Relaxed point defects in TiTaRe2 (Fm-3m)

Each is one defect in a periodic cell, named by the atoms that it adds and removes. Nearby atoms may have rearranged, and its site needn't be the most stable one. Unless it was free, the lattice is the bulk crystal's, which may come from another functional.

One Re vacancy (Re31Ta16Ti16), relaxed in r2SCAN:
63
Lattice="-6.296 6.296 -6.296 6.296 6.296 -6.296 6.296 -6.296 -6.296" pbc="T T T"
Re 4.733 4.733 -17.315
Ta 3.153 3.153 -15.739
Ti 6.296 3.152 -15.74
Ti 3.152 6.296 -15.74
Re 4.711 1.575 -14.155
Re 1.575 4.711 -14.155
Re 4.729 4.729 -14.173
Ti 0.026 0.026 -12.566
Ta 3.116 0.032 -12.56
Ta 0.032 3.116 -12.56
Ti 3.122 3.122 -12.566
Ta 6.295 3.153 -12.597
Ta 3.153 6.295 -12.597
Re 4.711 -1.563 -11.017
Re 4.731 1.574 -11.018
Re 7.87 1.574 -11.018
Re 11.009 1.574 -11.018
Re -1.563 4.711 -11.017
Re 1.574 4.731 -11.018
Re 4.711 4.711 -11.019
Re 1.574 7.87 -11.018
Re 1.574 11.009 -11.018
Ta 0.032 0.032 -9.476
Ti 3.122 0.026 -9.47
Ti 0.026 3.122 -9.47
Ta 3.116 3.116 -9.476
Ta 3.153 -3.147 -9.439
Ti 6.296 -3.148 -9.44
Ta 6.295 -0.005 -9.439
Ti 6.292 3.148 -9.444
Ta -3.147 3.153 -9.439
Ti -3.148 6.296 -9.44
Ta -0.005 6.295 -9.439
Ti 3.148 6.292 -9.444
Ta 6.291 6.291 -9.443
Re 4.733 -4.723 -7.859
Re 1.575 -1.563 -7.881
Re 4.729 -1.581 -7.863
Re -1.563 1.575 -7.881
Re 1.574 1.574 -7.861
Re 4.711 1.573 -7.881
Re 7.87 1.574 -7.87
Re -4.723 4.733 -7.859
Re -1.581 4.729 -7.863
Re 1.573 4.711 -7.881
Re 4.715 4.715 -7.877
Re 1.574 7.87 -7.87
Ti 3.152 -3.148 -6.297
Ti 0 0 -6.3
Ta 3.153 -0.005 -6.297
Ti 6.296 -0.004 -6.297
Ti 3.148 3.148 -6.3
Ta 6.291 3.149 -6.301
Ti -3.148 3.152 -6.297
Ta -0.005 3.153 -6.297
Ti -0.004 6.296 -6.297
Ta 3.149 6.291 -6.301
Re 1.574 -1.574 -4.722
Re -1.574 1.574 -4.722
Re 1.574 1.574 -4.722
Re 4.722 1.574 -4.722
Re 1.574 4.722 -4.722
Re 1.574 1.574 -1.583
